Relaxed structures from a DFT study of interstitial H in amorphous In-W oxide (In:W = 5:1)

They can include metastable forms and reference structures, such as a clean host or a free molecule. Learned potentials proposed many of the starting structures, and made any amorphous part.

A periodic cell (HIn50O105W10, charge +1), relaxed in r2SCAN:
166
Lattice="13.1623 0 0 0 13.1623 0 0 0 13.1623" pbc="T T T"
O 1.742 7.261 0.158
O 0.9 10.132 0.187
In 9.549 7.396 0.446
O 0.431 13.047 0.423
O 3.347 12.057 0.53
O 11.14 5.907 0.552
O 8.639 11.914 0.664
In 4.515 2.544 0.873
In 7.302 10.1 0.938
O 3.373 4.464 1.12
W 12.299 9.734 1.1
O 6.245 0.748 1.23
O 8.137 5.864 1.19
W 5.441 6.803 1.23
O 2.218 1.948 1.316
O 6.701 8.056 1.252
In 1.286 3.921 1.565
O 11.265 0.48 1.706
O 4.001 7.563 1.874
In 2.066 11.19 1.948
In 4.928 12.465 1.918
O 10.823 10.222 2.09
O 5.655 10.546 2.148
O 12.491 3.568 2.166
H 12.906 12.231 2.154
O 7.501 3.214 2.332
In 1.874 7.622 2.271
O 13.076 8.639 2.252
O 5.687 5.401 2.357
In 11.672 5.633 2.538
O 0.017 11.365 2.508
In 9.599 12.122 2.503
W 8.199 4.811 2.625
O 0.788 5.908 2.586
O 10.161 7.383 2.572
O 4.634 2.289 2.936
O 9.896 4.434 3.114
O 2.366 9.48 3.078
O 8.264 10.299 3.067
O 3.195 12.619 3.146
In 12.058 1.903 3.19
In 6.917 1.424 3.272
In 2.368 1.452 3.363
In 4.083 4.295 3.392
O 8.784 0.491 3.631
O 2.071 3.578 3.584
In 9.871 9.052 3.665
O 5.952 12.763 3.88
O 0.441 0.82 4.054
O 7.565 5.555 4.106
In 6.434 10.657 4.08
O 3.198 6.084 4.271
O 10.598 11.702 4.308
O 12.132 5.283 4.55
In 1.064 5.199 4.659
In 12.607 11.349 4.662
O 11.005 2.135 4.935
O 6.753 2.408 5.092
In 2.659 9.8 5.093
O 4.533 10.763 5.238
O 1.447 11.58 5.228
In 4.316 12.848 5.211
O 12.36 9.344 5.335
In 10.05 0.323 5.398
O 2.942 1.194 5.424
In 10.671 4.167 5.364
O 4.541 4.315 5.532
O 0.979 7.23 5.495
O 4.129 8.247 5.5
O 9.461 8.808 5.679
In 6.823 4.412 5.755
W 4.17 6.506 5.854
O 7.035 9.823 5.967
In 1.03 0.256 6.176
O 8.88 4.337 6.228
O 5.905 6.316 6.257
O 12.083 12.762 6.285
O 1.447 4.057 6.354
W 13.147 8.246 6.586
In 3.236 2.958 6.739
O 5.775 12.609 6.793
In 6.866 1.468 6.899
O 1.626 9.37 6.859
O 8.748 0.581 6.983
O 11.85 7.065 6.978
W 8.566 9.518 7.061
In 5.377 10.448 7.226
O 3.207 6.39 7.325
O 4.762 1.626 7.473
O 11.331 4.068 7.451
O 9.707 10.853 7.499
O 1.432 1.657 7.679
In 0.062 3.264 7.717
O 3.597 12.017 7.739
O 7 3.499 7.767
O 12.36 9.711 8.021
In 11.831 11.702 8.094
In 9.13 3.822 8.216
O 8.481 8.226 8.237
O 7.259 10.67 8.365
O 0.762 12.164 8.402
O 0.503 7.774 8.543
In 2.233 10.508 8.505
W 4.825 0.047 8.572
O 3.687 3.962 8.589
O 4.155 9.436 8.552
In 8.511 12.479 8.688
In 11.65 5.832 8.759
O 6.645 0.484 8.915
In 5.718 4.524 9.041
O 0.48 4.88 9.045
In 2.397 5.637 9.126
O 10.515 12.917 9.065
O 9.547 5.628 9.157
O 5.962 6.527 9.252
O 3.513 0.85 9.53
O 12.684 2.258 9.558
In 1.132 0.654 9.655
O 11.109 7.758 9.674
W 12.527 8.78 9.733
O 9.705 2.908 9.991
In 7.938 6.964 10.017
O 5.124 11.869 9.961
In 4.779 8.077 10.092
O 1.201 9.906 10.236
In 10.949 1.313 10.294
O 11.749 10.303 10.544
In 6.799 10.583 10.517
In 3.627 2.656 10.645
O 5.591 3.152 10.555
O 7.521 4.659 10.57
O 3.003 7.051 10.578
O 6.709 8.596 10.729
O 8.449 11.796 10.807
O 2.585 4.442 10.928
O 11.875 5.127 10.947
In 0.34 3.678 11.029
O 12.626 0.038 11.144
O 1.638 1.998 11.196
In 9.84 4.786 11.245
O 0.148 7.813 11.165
O 2.146 12.344 11.22
O 7.433 1.515 11.519
O 3.925 9.457 11.612
In 0.286 11.337 11.6
O 9.141 6.701 11.695
W 7.175 3.29 11.806
In 2.054 8.633 11.768
In 4.045 11.496 11.772
In 9.903 11.03 12.123
O 10.298 0.267 12.175
O 4.127 1.421 12.359
In 2.923 5.645 12.546
In 12.709 6.4 12.549
O 6.146 11.352 12.504
O 8.762 3.632 12.621
O 12.18 2.204 12.681
O 4.984 6.379 12.71
In 7.34 13.101 12.736
In 2.2 0.695 12.8
O 0.808 4.738 12.828
O 8.902 9.355 12.986
W 11.9 0.525 13.084
O 11.628 8.562 13.124
O 11.733 11.367 13.093
O 6.078 3.639 13.152

A periodic cell (HIn50O105W10, charge +1), relaxed in HSE06:
166
Lattice="13.1623 0 0 0 13.1623 0 0 0 13.1623" pbc="T T T"
O 1.783 7.272 0.137
O 0.854 10.156 0.214
In 9.536 7.368 0.417
O 0.435 13.032 0.403
O 3.344 12.042 0.537
O 11.172 5.951 0.557
O 8.634 11.914 0.663
In 4.478 2.599 0.873
In 7.276 10.094 0.942
O 3.365 4.482 1.101
W 12.263 9.751 1.105
O 8.123 5.847 1.186
O 6.227 0.731 1.265
O 2.203 1.973 1.304
W 5.409 6.817 1.291
O 6.667 8.061 1.327
In 1.301 3.957 1.561
O 11.283 0.501 1.691
O 3.976 7.573 1.929
In 2.019 11.225 1.949
In 4.89 12.477 1.937
O 10.804 10.205 2.139
O 12.518 3.593 2.154
In 1.84 7.669 2.223
O 13.044 8.64 2.226
O 5.655 10.58 2.152
H 12.842 12.233 2.188
O 7.526 3.218 2.349
O 5.65 5.417 2.404
In 11.7 5.631 2.528
O 10.106 7.331 2.548
O 13.145 11.377 2.531
In 9.59 12.116 2.505
W 8.241 4.801 2.614
O 0.809 5.939 2.604
O 4.622 2.318 2.92
In 12.052 1.927 3.149
O 9.931 4.422 3.078
O 2.321 9.51 3.077
O 8.234 10.318 3.067
O 3.161 12.648 3.134
In 6.906 1.429 3.276
In 2.387 1.496 3.344
In 4.099 4.299 3.447
O 8.751 0.481 3.607
O 2.091 3.617 3.574
In 9.749 8.98 3.6
O 5.918 12.779 3.894
O 0.463 0.924 4.031
O 7.61 5.53 4.091
In 6.411 10.689 4.081
O 3.216 6.074 4.335
O 10.625 11.808 4.288
O 12.149 5.273 4.537
In 1.078 5.207 4.674
In 12.576 11.313 4.69
O 10.997 2.143 4.887
O 6.76 2.406 5.097
In 2.631 9.827 5.087
O 4.501 10.778 5.235
O 1.415 11.607 5.216
In 4.298 12.857 5.221
In 10.025 0.362 5.367
O 2.956 1.217 5.408
In 10.704 4.163 5.368
O 12.399 9.338 5.386
O 4.097 8.259 5.549
O 4.57 4.304 5.567
O 0.982 7.204 5.572
O 9.418 8.842 5.628
In 6.848 4.412 5.746
W 4.189 6.525 5.876
O 7.008 9.836 5.945
In 1 0.322 6.073
O 8.909 4.301 6.214
O 5.932 6.337 6.19
O 12.109 12.766 6.283
O 1.47 4.036 6.356
W 0.001 8.241 6.633
In 3.266 2.958 6.747
O 5.743 12.6 6.796
In 6.859 1.465 6.9
O 1.628 9.399 6.86
O 8.729 0.559 6.951
O 11.86 7.076 7.02
W 8.546 9.526 7.032
In 5.36 10.439 7.209
O 11.371 4.069 7.443
O 3.28 6.366 7.371
O 4.774 1.61 7.478
O 9.693 10.835 7.473
O 1.395 1.618 7.654
In 0.092 3.267 7.737
O 7.014 3.506 7.753
O 3.606 12 7.785
O 12.342 9.718 8.058
In 11.866 11.719 8.08
In 9.139 3.82 8.199
O 8.477 8.227 8.188
O 7.253 10.662 8.33
O 4.161 9.437 8.547
In 2.227 10.497 8.521
O 0.756 12.119 8.497
W 4.834 0.027 8.576
O 3.713 3.935 8.606
O 0.529 7.815 8.56
In 8.53 12.456 8.659
In 11.656 5.818 8.761
O 6.659 0.45 8.894
O 10.526 12.918 9.026
In 5.743 4.496 9.053
O 0.506 4.878 9.063
In 2.432 5.598 9.141
O 9.548 5.622 9.134
O 5.982 6.496 9.265
O 3.542 0.851 9.524
In 1.134 0.643 9.647
O 12.695 2.253 9.567
O 11.143 7.741 9.688
W 12.528 8.791 9.752
O 9.724 2.887 9.943
In 7.946 6.971 9.991
O 5.138 11.88 9.984
In 4.795 8.074 10.055
In 10.959 1.294 10.272
O 1.208 9.892 10.259
In 6.808 10.596 10.495
O 5.602 3.142 10.573
O 7.537 4.609 10.562
O 3.042 7.029 10.565
O 11.774 10.271 10.598
In 3.641 2.639 10.652
O 6.716 8.61 10.667
O 8.5 11.725 10.758
O 2.615 4.424 10.945
O 11.856 5.084 10.931
In 0.35 3.657 11.033
O 12.628 0.019 11.148
O 1.65 1.982 11.174
In 9.814 4.76 11.197
O 0.154 7.8 11.173
O 2.166 12.337 11.243
O 7.422 1.489 11.559
O 3.926 9.447 11.583
In 0.305 11.339 11.617
O 9.134 6.678 11.669
In 2.074 8.6 11.728
W 7.176 3.263 11.815
In 4.044 11.471 11.783
O 10.316 0.299 12.16
In 9.875 11.01 12.151
O 4.113 1.45 12.388
In 2.938 5.649 12.538
In 12.691 6.368 12.494
O 6.162 11.344 12.493
O 8.768 3.611 12.594
O 12.214 2.186 12.686
In 2.199 0.698 12.799
O 0.81 4.749 12.807
O 4.977 6.399 12.777
In 7.301 13.102 12.795
O 8.874 9.338 13.021
W 11.907 0.521 13.072
O 11.584 8.61 13.13
O 11.688 11.383 13.118
O 6.095 3.62 13.158

A periodic cell (In50O105W10), relaxed in r2SCAN:
165
Lattice="13.1623 0 0 0 13.1623 0 0 0 13.1623" pbc="T T T"
O 6.093 3.635 0.001
O 0.893 10.107 0.15
O 1.733 7.266 0.154
O 0.44 13.036 0.391
In 9.606 7.437 0.456
O 3.317 12.065 0.546
O 11.175 5.945 0.585
O 8.641 11.905 0.661
In 4.509 2.551 0.876
In 7.304 10.097 0.954
O 3.382 4.471 1.118
O 6.24 0.74 1.229
O 8.18 5.878 1.199
W 5.429 6.795 1.23
W 12.334 9.77 1.183
O 2.221 1.954 1.326
O 6.681 8.051 1.258
In 1.295 3.933 1.577
O 11.21 0.537 1.699
O 3.987 7.54 1.881
In 4.911 12.456 1.912
In 1.953 11.294 1.981
O 10.774 10.213 2.067
O 5.654 10.546 2.149
O 12.508 3.584 2.2
O 12.998 8.482 2.209
O 7.548 3.221 2.336
In 1.856 7.653 2.262
O 5.701 5.395 2.352
O 13.135 11.185 2.464
In 9.619 12.119 2.489
W 8.229 4.826 2.632
In 11.703 5.69 2.571
O 0.832 5.9 2.608
O 10.151 7.398 2.614
O 4.661 2.306 2.936
O 2.368 9.503 3.049
O 9.925 4.463 3.131
O 8.25 10.291 3.075
In 12.076 1.889 3.181
O 3.196 12.651 3.154
In 6.918 1.427 3.262
In 2.362 1.466 3.382
In 4.107 4.3 3.41
O 8.777 0.473 3.623
O 2.097 3.585 3.601
In 9.892 9.091 3.696
O 5.944 12.769 3.878
O 0.448 0.819 4.074
O 7.571 5.561 4.109
In 6.434 10.668 4.083
O 3.23 6.084 4.3
O 10.576 11.655 4.305
In 12.646 11.396 4.508
O 12.153 5.301 4.575
In 1.087 5.214 4.675
O 10.996 2.126 4.915
O 6.772 2.41 5.087
In 2.654 9.798 5.063
O 4.533 10.762 5.233
O 1.473 11.594 5.202
In 4.303 12.845 5.206
O 12.372 9.385 5.328
In 10.054 0.301 5.38
O 2.946 1.201 5.441
In 10.687 4.157 5.351
O 0.987 7.258 5.477
O 4.146 8.256 5.525
O 4.566 4.312 5.554
O 9.452 8.795 5.702
In 6.84 4.411 5.758
W 4.192 6.515 5.876
O 7.029 9.819 5.974
In 1.032 0.229 6.206
O 8.898 4.335 6.227
O 12.082 12.753 6.229
O 5.928 6.319 6.277
O 1.465 4.074 6.371
W 13.147 8.278 6.566
In 3.243 2.957 6.752
O 1.638 9.383 6.846
O 5.767 12.61 6.791
In 6.87 1.462 6.892
O 8.737 0.55 6.956
O 11.854 7.09 6.962
W 8.552 9.507 7.076
In 5.366 10.444 7.224
O 3.224 6.396 7.344
O 11.344 4.081 7.443
O 4.779 1.635 7.485
O 9.698 10.837 7.515
O 1.433 1.667 7.688
In 0.073 3.277 7.73
O 3.601 12.016 7.746
O 7.015 3.498 7.771
O 12.368 9.728 8.013
In 11.828 11.711 8.041
In 9.151 3.822 8.214
O 8.459 8.216 8.253
O 0.771 12.186 8.342
O 7.247 10.668 8.371
O 0.504 7.793 8.533
In 2.227 10.513 8.499
W 4.832 0.045 8.577
O 3.692 3.968 8.602
O 4.152 9.438 8.56
In 8.52 12.473 8.686
In 11.66 5.853 8.75
O 6.657 0.479 8.913
In 5.729 4.525 9.041
O 0.476 4.9 9.05
O 10.524 12.945 9.013
In 2.393 5.65 9.138
O 9.556 5.63 9.159
O 5.957 6.528 9.275
O 3.523 0.857 9.528
O 12.68 2.284 9.563
In 1.113 0.65 9.661
O 11.109 7.767 9.657
W 12.527 8.794 9.726
O 9.717 2.904 9.988
In 7.935 6.965 10.045
O 5.124 11.877 9.971
In 4.769 8.084 10.107
O 1.191 9.928 10.225
In 10.962 1.298 10.306
O 11.733 10.302 10.535
In 6.799 10.59 10.527
In 3.624 2.667 10.638
O 5.594 3.163 10.565
O 7.527 4.665 10.576
O 2.99 7.068 10.591
O 6.701 8.602 10.74
O 8.468 11.78 10.801
O 2.58 4.451 10.932
O 11.882 5.149 10.965
O 12.634 0.026 11.081
In 0.321 3.678 11.056
O 1.642 2.009 11.189
In 9.85 4.79 11.239
O 0.15 7.828 11.153
O 2.149 12.349 11.211
O 7.431 1.515 11.524
O 3.919 9.467 11.619
In 0.269 11.344 11.616
O 9.155 6.704 11.712
W 7.181 3.291 11.811
In 2.036 8.671 11.788
In 4.035 11.506 11.789
In 9.923 10.992 12.12
O 10.306 0.283 12.16
O 4.123 1.437 12.359
In 2.915 5.656 12.547
O 6.14 11.364 12.507
O 8.773 3.632 12.615
In 12.724 6.445 12.566
O 12.214 2.166 12.674
O 4.981 6.38 12.704
In 7.354 13.099 12.743
In 2.195 0.708 12.794
O 0.805 4.752 12.841
O 8.868 9.348 12.968
W 11.895 0.494 13.121
O 11.611 8.656 13.119
O 11.713 11.422 13.082

A periodic cell (In50O105W10), relaxed in HSE06:
165
Lattice="13.1623 0 0 0 13.1623 0 0 0 13.1623" pbc="T T T"
O 1.762 7.262 0.134
O 0.852 10.115 0.167
In 9.584 7.401 0.417
O 0.437 13.022 0.353
O 11.22 6.005 0.578
O 3.312 12.051 0.552
O 8.653 11.89 0.661
In 4.476 2.604 0.877
In 7.269 10.098 0.959
O 3.376 4.485 1.097
O 8.146 5.855 1.181
W 12.294 9.793 1.197
O 6.235 0.719 1.259
O 2.21 1.969 1.323
W 5.403 6.808 1.298
O 6.647 8.06 1.356
In 1.318 3.959 1.575
O 11.225 0.585 1.673
O 3.96 7.549 1.926
In 4.876 12.476 1.927
In 1.928 11.303 1.987
O 12.541 3.601 2.186
In 1.825 7.684 2.22
O 12.965 8.471 2.153
O 10.766 10.194 2.165
O 5.643 10.584 2.152
O 7.564 3.235 2.354
O 5.656 5.411 2.413
In 11.733 5.665 2.546
O 13.119 11.186 2.48
In 9.613 12.121 2.493
W 8.27 4.822 2.616
O 0.852 5.922 2.622
O 10.074 7.318 2.573
O 4.657 2.327 2.92
O 9.961 4.446 3.084
O 2.324 9.511 3.061
O 8.21 10.31 3.076
O 3.166 12.672 3.144
In 12.078 1.909 3.15
In 6.906 1.436 3.263
In 2.373 1.497 3.373
In 4.121 4.293 3.472
O 8.741 0.477 3.592
O 2.118 3.615 3.594
In 9.729 8.981 3.611
O 5.911 12.785 3.891
O 0.467 0.915 4.07
O 7.62 5.543 4.091
In 6.401 10.698 4.084
O 10.611 11.809 4.285
O 3.24 6.071 4.363
In 12.617 11.369 4.524
O 12.167 5.3 4.553
In 1.098 5.223 4.688
O 10.99 2.151 4.87
O 6.778 2.412 5.091
In 2.623 9.819 5.069
O 4.499 10.773 5.236
O 1.444 11.615 5.189
In 4.289 12.85 5.216
In 10.028 0.363 5.35
O 2.96 1.216 5.431
In 10.72 4.167 5.353
O 12.419 9.397 5.392
O 4.589 4.301 5.59
O 0.981 7.239 5.554
O 4.113 8.261 5.572
O 9.404 8.823 5.641
In 6.866 4.413 5.746
W 4.206 6.528 5.899
O 6.998 9.83 5.952
In 1.013 0.276 6.141
O 8.926 4.311 6.21
O 5.95 6.336 6.212
O 12.11 12.775 6.229
O 1.486 4.059 6.37
W 13.161 8.281 6.618
In 3.267 2.95 6.765
O 5.742 12.601 6.794
O 8.723 0.541 6.932
In 6.866 1.462 6.892
O 1.642 9.407 6.863
O 11.858 7.111 7.006
W 8.53 9.512 7.041
In 5.349 10.435 7.214
O 11.386 4.09 7.433
O 3.292 6.373 7.392
O 4.796 1.618 7.492
O 9.68 10.818 7.478
O 1.418 1.646 7.672
In 0.105 3.285 7.746
O 7.032 3.509 7.753
O 3.618 11.998 7.794
In 11.864 11.736 8.013
O 12.344 9.746 8.061
In 9.162 3.824 8.192
O 8.454 8.216 8.201
O 7.243 10.657 8.337
O 0.779 12.166 8.384
In 2.221 10.508 8.523
W 4.85 0.024 8.583
O 3.72 3.941 8.617
O 0.513 7.837 8.56
O 4.154 9.44 8.562
In 8.539 12.446 8.657
In 11.67 5.845 8.751
O 6.677 0.442 8.894
O 10.532 12.937 8.973
In 5.754 4.494 9.052
O 0.506 4.899 9.07
O 9.56 5.626 9.134
In 2.435 5.609 9.16
O 5.964 6.496 9.293
O 3.563 0.852 9.528
O 12.69 2.275 9.562
In 1.115 0.636 9.656
O 11.135 7.753 9.676
W 12.515 8.812 9.753
O 9.735 2.887 9.934
In 7.932 6.968 10.016
O 5.147 11.884 9.994
In 4.773 8.084 10.082
O 1.178 9.93 10.25
In 10.967 1.28 10.27
In 6.816 10.599 10.511
In 3.645 2.647 10.647
O 5.616 3.133 10.57
O 7.539 4.616 10.563
O 3.013 7.054 10.588
O 11.731 10.272 10.605
O 6.7 8.613 10.68
O 8.534 11.694 10.76
O 11.867 5.103 10.948
O 2.632 4.434 10.952
O 12.629 0.01 11.069
In 0.325 3.642 11.06
O 1.659 1.992 11.163
In 9.826 4.766 11.184
O 0.137 7.833 11.181
O 2.165 12.344 11.226
O 7.43 1.485 11.566
O 3.904 9.464 11.598
O 9.144 6.679 11.677
In 0.278 11.357 11.65
W 7.184 3.259 11.814
In 2.035 8.655 11.769
In 4.037 11.49 11.797
O 10.321 0.35 12.142
In 9.917 10.916 12.14
O 4.108 1.462 12.391
In 2.942 5.663 12.538
In 12.735 6.389 12.508
O 6.16 11.357 12.498
O 8.78 3.614 12.583
O 12.265 2.162 12.67
In 2.192 0.711 12.796
O 0.82 4.74 12.816
O 4.988 6.4 12.774
In 7.342 13.093 12.802
O 8.819 9.316 13.002
W 11.89 0.508 13.101
O 11.514 8.76 13.13
O 11.661 11.456 13.115
O 6.108 3.614 13.16

A periodic cell (HIn50O105W10, charge -1), relaxed in r2SCAN:
166
Lattice="13.1623 0 0 0 13.1623 0 0 0 13.1623" pbc="T T T"
O 6.068 3.656 0.044
O 0.884 10.114 0.141
O 1.821 7.289 0.196
In 9.624 7.459 0.48
O 3.319 12.085 0.536
O 0.446 13.044 0.458
O 11.173 5.936 0.589
O 8.616 11.944 0.66
In 4.48 2.547 0.882
In 7.311 10.106 0.945
O 3.363 4.462 1.129
O 6.226 0.751 1.235
O 8.185 5.885 1.224
W 12.375 9.751 1.177
O 2.2 1.942 1.34
W 5.462 6.79 1.273
O 6.71 8.058 1.266
In 1.268 3.925 1.583
O 11.202 0.483 1.696
In 4.902 12.46 1.914
O 4.038 7.531 1.96
O 10.782 10.226 1.987
In 1.934 11.311 1.95
O 5.668 10.56 2.148
O 13.028 8.494 2.244
O 7.556 3.199 2.348
O 12.495 3.563 2.252
In 1.887 7.637 2.285
O 5.726 5.367 2.378
O 13.129 11.172 2.483
In 9.645 12.12 2.476
W 8.212 4.817 2.646
In 11.693 5.696 2.576
O 0.817 5.9 2.622
O 10.18 7.449 2.626
O 4.645 2.294 2.942
O 2.389 9.518 3.016
O 9.91 4.464 3.137
O 8.271 10.299 3.056
In 12.053 1.844 3.185
O 3.185 12.648 3.152
In 6.938 1.413 3.275
In 2.329 1.455 3.402
In 4.095 4.28 3.419
O 2.081 3.572 3.602
O 8.795 0.43 3.657
In 9.961 9.163 3.71
O 5.938 12.78 3.877
O 0.421 0.786 4.102
O 7.579 5.556 4.132
In 6.467 10.691 4.074
O 3.223 6.062 4.29
O 10.582 11.545 4.3
In 12.67 11.344 4.548
O 12.115 5.298 4.588
In 1.055 5.185 4.669
O 10.985 2.076 4.933
In 2.696 9.803 5.023
O 6.745 2.417 5.085
O 4.565 10.772 5.226
O 1.499 11.59 5.219
In 4.287 12.855 5.204
O 12.418 9.317 5.309
In 10.088 0.221 5.424
In 10.669 4.116 5.358
O 2.921 1.2 5.461
O 1.038 7.196 5.495
O 4.15 8.238 5.488
O 4.54 4.306 5.571
O 9.477 8.799 5.707
In 6.817 4.414 5.77
W 4.172 6.504 5.872
O 7.066 9.855 5.97
O 8.872 4.296 6.231
In 1.008 0.194 6.254
O 5.911 6.315 6.271
O 12.066 12.646 6.285
O 1.404 4.034 6.352
W 0.037 8.235 6.575
In 3.198 2.979 6.788
O 1.706 9.357 6.793
O 5.758 12.647 6.786
O 8.684 0.512 6.909
In 6.851 1.484 6.894
O 11.905 7.068 7.017
W 8.587 9.527 7.075
In 5.408 10.494 7.213
O 3.234 6.382 7.36
O 4.754 1.664 7.498
O 11.291 4.057 7.453
O 9.732 10.848 7.517
O 1.405 1.663 7.707
In 0.023 3.256 7.733
O 3.597 12.053 7.739
O 6.97 3.526 7.797
O 12.517 9.636 7.977
In 9.113 3.846 8.236
In 11.823 11.629 8.194
O 8.502 8.248 8.265
In 2.253 10.507 8.438
O 7.272 10.702 8.374
O 0.8 12.183 8.357
O 0.708 7.708 8.515
O 4.202 9.464 8.527
W 4.81 0.082 8.585
O 3.615 4.011 8.627
In 8.518 12.515 8.682
In 11.633 5.841 8.795
O 6.638 0.513 8.914
O 10.499 13.064 8.938
In 5.641 4.592 9.02
O 0.399 4.879 9.023
O 9.542 5.661 9.168
In 2.177 5.902 9.169
O 6.035 6.57 9.23
O 3.513 0.886 9.554
O 12.661 2.28 9.586
In 1.102 0.658 9.676
W 12.684 8.761 9.729
O 11.234 7.777 9.763
O 9.675 2.923 10.009
O 5.11 11.902 9.97
In 7.971 6.987 10.053
In 4.846 8.124 10.066
O 11.783 10.595 10.121
O 1.308 9.872 10.196
In 10.934 1.322 10.319
In 6.789 10.633 10.526
In 3.551 2.759 10.598
O 5.512 3.308 10.615
O 7.527 4.693 10.611
O 3.175 7.047 10.612
O 6.756 8.641 10.741
O 8.44 11.85 10.803
O 2.444 4.526 10.9
O 0.482 7.388 10.937
O 11.825 5.099 10.984
O 12.64 0.062 11.145
In 0.309 3.711 11.065
O 1.618 2.029 11.198
O 2.099 12.344 11.218
In 9.807 4.778 11.286
H 12.572 9.15 11.368
O 7.33 1.549 11.506
In 0.21 11.278 11.505
O 3.952 9.477 11.607
O 9.16 6.714 11.742
W 7.128 3.326 11.828
In 2.091 8.597 11.757
In 4.001 11.507 11.774
In 9.882 11.088 12.139
O 10.301 0.289 12.171
O 4.084 1.494 12.333
In 12.693 6.474 12.516
O 6.128 11.384 12.505
O 8.727 3.608 12.649
In 2.907 5.643 12.555
O 12.216 2.174 12.735
In 7.319 13.133 12.734
In 2.179 0.715 12.785
O 4.987 6.365 12.767
O 0.77 4.77 12.883
O 8.896 9.382 12.964
O 11.737 11.373 13.004
W 11.928 0.486 13.111
O 11.68 8.57 13.139

A periodic cell (HIn50O105W10, charge -1), relaxed in HSE06:
166
Lattice="13.1623 0 0 0 13.1623 0 0 0 13.1623" pbc="T T T"
O 6.079 3.628 0.03
O 1.85 7.302 0.159
O 0.82 10.143 0.174
In 9.61 7.434 0.435
O 3.301 12.055 0.549
O 0.426 13.05 0.451
O 11.21 5.973 0.57
O 8.593 11.954 0.681
In 4.462 2.575 0.897
In 7.272 10.102 0.963
O 3.359 4.457 1.11
O 8.156 5.864 1.201
W 12.334 9.768 1.19
O 6.185 0.739 1.264
W 5.428 6.795 1.323
O 6.666 8.062 1.343
O 2.2 1.944 1.351
In 1.293 3.937 1.583
O 11.194 0.521 1.681
In 4.852 12.471 1.938
O 4 7.527 1.991
In 1.892 11.32 1.968
O 10.761 10.223 2.071
O 12.527 3.56 2.228
In 1.849 7.672 2.234
O 12.993 8.487 2.208
O 5.651 10.592 2.159
O 7.565 3.207 2.353
O 5.681 5.381 2.421
In 11.727 5.65 2.538
O 13.101 11.168 2.514
In 9.635 12.142 2.494
W 8.251 4.807 2.62
O 0.841 5.914 2.622
O 10.111 7.369 2.573
O 4.653 2.316 2.943
O 2.352 9.526 3.022
O 9.944 4.444 3.083
O 8.227 10.318 3.063
In 12.049 1.856 3.166
O 3.145 12.666 3.152
In 6.914 1.427 3.284
In 2.317 1.477 3.412
In 4.111 4.269 3.478
O 8.744 0.448 3.639
O 2.099 3.595 3.602
In 9.798 9.047 3.612
O 5.897 12.796 3.892
O 0.425 0.872 4.121
O 7.625 5.533 4.103
In 6.432 10.723 4.08
O 3.241 6.043 4.338
O 10.606 11.722 4.299
O 12.138 5.282 4.553
In 12.63 11.32 4.581
In 1.074 5.2 4.681
O 10.969 2.107 4.896
In 2.666 9.817 5.023
O 6.761 2.426 5.098
O 4.53 10.785 5.234
O 1.466 11.606 5.215
In 4.265 12.859 5.216
In 10.066 0.284 5.412
In 10.704 4.133 5.363
O 12.468 9.32 5.354
O 2.93 1.211 5.462
O 1.04 7.18 5.547
O 4.14 8.242 5.494
O 4.569 4.297 5.607
O 9.443 8.858 5.641
In 6.854 4.421 5.761
W 4.2 6.52 5.875
O 7.045 9.88 5.951
In 0.984 0.215 6.233
O 8.91 4.308 6.224
O 5.947 6.334 6.196
O 12.084 12.668 6.315
O 1.438 4.039 6.365
W 0.05 8.23 6.614
In 3.224 2.974 6.795
O 1.723 9.366 6.801
O 5.731 12.652 6.792
O 8.676 0.517 6.91
In 6.847 1.484 6.899
O 11.909 7.071 7.033
W 8.573 9.546 7.042
In 5.4 10.495 7.204
O 11.341 4.071 7.448
O 3.305 6.39 7.381
O 4.77 1.66 7.521
O 9.723 10.835 7.507
O 1.397 1.654 7.701
In 0.06 3.268 7.752
O 7.008 3.53 7.78
O 3.616 12.038 7.783
O 12.505 9.652 7.981
In 9.147 3.853 8.217
O 8.497 8.247 8.196
In 11.848 11.646 8.196
O 7.273 10.699 8.344
In 2.25 10.5 8.444
O 0.82 12.181 8.383
O 0.693 7.75 8.52
O 4.216 9.466 8.519
W 4.822 0.067 8.596
O 3.653 4.004 8.64
In 8.533 12.498 8.673
In 11.669 5.852 8.799
O 6.647 0.479 8.908
O 10.501 13.057 8.934
In 5.695 4.546 9.04
O 0.45 4.883 9.046
O 9.563 5.66 9.153
In 2.296 5.769 9.155
O 6.055 6.53 9.228
O 3.54 0.883 9.557
O 12.678 2.28 9.595
In 1.106 0.647 9.681
W 12.677 8.787 9.729
O 11.247 7.788 9.761
O 9.703 2.916 9.968
In 7.985 6.994 10.01
In 4.858 8.105 10.015
O 5.117 11.911 9.999
O 11.828 10.608 10.111
O 1.314 9.871 10.205
In 10.948 1.313 10.302
In 6.786 10.637 10.511
In 3.582 2.716 10.64
O 5.542 3.249 10.611
O 7.533 4.643 10.593
O 3.2 7.011 10.57
O 6.759 8.645 10.666
O 8.465 11.788 10.777
O 2.499 4.482 10.935
O 0.465 7.406 10.94
O 11.826 5.071 10.963
O 12.643 0.054 11.148
In 0.328 3.691 11.069
O 1.631 2.007 11.195
In 9.801 4.765 11.235
O 2.102 12.332 11.247
H 12.562 9.157 11.374
In 0.202 11.277 11.526
O 7.355 1.521 11.554
O 3.954 9.455 11.568
O 9.149 6.695 11.705
In 2.114 8.55 11.683
W 7.143 3.296 11.831
In 3.985 11.472 11.785
O 10.308 0.309 12.157
In 9.83 11.09 12.195
O 4.072 1.492 12.377
In 12.697 6.447 12.469
O 6.126 11.364 12.502
O 8.739 3.608 12.621
In 2.919 5.638 12.561
O 12.218 2.166 12.724
In 2.171 0.703 12.801
O 4.978 6.376 12.819
In 7.257 13.125 12.79
O 0.779 4.77 12.869
O 8.851 9.373 13.005
O 11.684 11.393 13.025
W 11.914 0.494 13.102
O 11.602 8.639 13.154
